Relaxed structures: GaAs0.5625Sb0.4375/Al0.0625Ga0.9375As on GaAs(001)

Each layer is strained to the substrate's lattice, and an alloy is one quasirandom cell.

A superlattice of the two layers (Al2As39Ga46Sb9), relaxed in r2SCAN:
96
Lattice="7.9917 0 0 0 7.9917 0 0 0 35.0324" pbc="T T T"
Ga 0.069 0.025 0.745
Ga 7.985 3.973 0.834
Ga 3.916 7.988 0.778
Ga 4.003 3.996 0.865
As 1.978 0.017 2.246
Sb 6.004 0.005 2.304
As 1.984 3.981 2.257
As 6.01 3.968 2.31
Ga 1.941 5.995 3.639
Ga 1.992 2.001 3.708
Ga 6.09 5.893 3.795
Ga 5.992 2.071 3.862
As 0.05 2.011 5.209
As 3.938 2.016 5.216
As 0.073 5.978 5.207
Sb 3.96 5.983 5.262
Ga 0.077 0.001 6.628
Ga 0.096 3.993 6.646
Ga 3.901 0.12 6.747
Ga 3.886 3.882 6.766
As 1.953 0.037 8.207
Sb 6.022 0.045 8.234
As 1.953 3.957 8.212
Sb 6.023 3.956 8.234
Ga 1.989 5.981 9.581
Ga 1.912 2.012 9.697
Ga 5.98 5.998 9.796
Ga 6.116 1.999 9.919
As 0.085 2.025 11.323
Sb 3.95 2.011 11.33
Sb 0.056 5.982 11.311
Sb 3.92 5.97 11.325
Ga 0.113 0.11 12.8
Ga 0.035 3.901 12.886
Ga 3.864 7.987 12.924
Ga 3.978 3.988 13.002
Sb 6.025 0.022 14.339
As 1.945 0.037 14.4
As 6.037 3.943 14.354
As 1.966 3.961 14.395
Ga 6.12 5.89 15.808
Ga 1.889 5.989 15.763
Ga 1.992 2.006 15.881
Ga 5.993 2.068 15.93
As 0.008 2.013 17.333
As 3.983 2.018 17.337
As 0.018 5.977 17.328
Sb 3.993 5.979 17.275
Al 7.989 0.004 18.741
Ga 4.001 0.075 18.81
Ga 3.977 3.927 18.841
Ga 0.017 3.991 18.772
As 1.981 0.015 20.198
As 6.013 0.017 20.203
As 1.981 3.982 20.24
As 6.009 3.982 20.208
Ga 6.012 1.999 21.647
Ga 1.998 6.003 21.625
Ga 5.993 5.996 21.615
Ga 1.982 1.99 21.655
As 3.998 1.996 23.05
As 3.998 5.997 23.044
As 7.989 5.998 23.047
As 7.991 1.996 23.083
Ga 3.997 0 24.473
Ga 0 4.004 24.481
Ga 3.996 3.998 24.468
Ga 7.99 7.985 24.485
As 2.002 4 25.896
As 5.99 3.999 25.896
As 2 7.99 25.898
As 5.991 7.99 25.898
Ga 1.999 2 27.318
Ga 5.992 1.998 27.315
Ga 1.999 5.994 27.321
Ga 5.992 5.995 27.318
As 3.998 1.995 28.739
As 7.989 1.993 28.739
As 3.998 5.999 28.737
As 7.989 6 28.74
Ga 4.003 4 30.148
Al 0.002 0.001 30.169
Ga 7.983 3.996 30.15
Ga 3.994 7.99 30.168
As 2.001 4.001 31.547
As 5.99 3.999 31.582
As 1.999 7.989 31.593
As 5.993 7.99 31.588
Ga 2.013 2.025 32.979
Ga 5.982 2 33.002
Ga 1.998 5.969 32.996
Ga 5.992 5.993 33.015
As 0.012 2.021 34.385
As 3.986 2.018 34.431
As 0.009 5.974 34.429
As 3.984 5.971 34.431
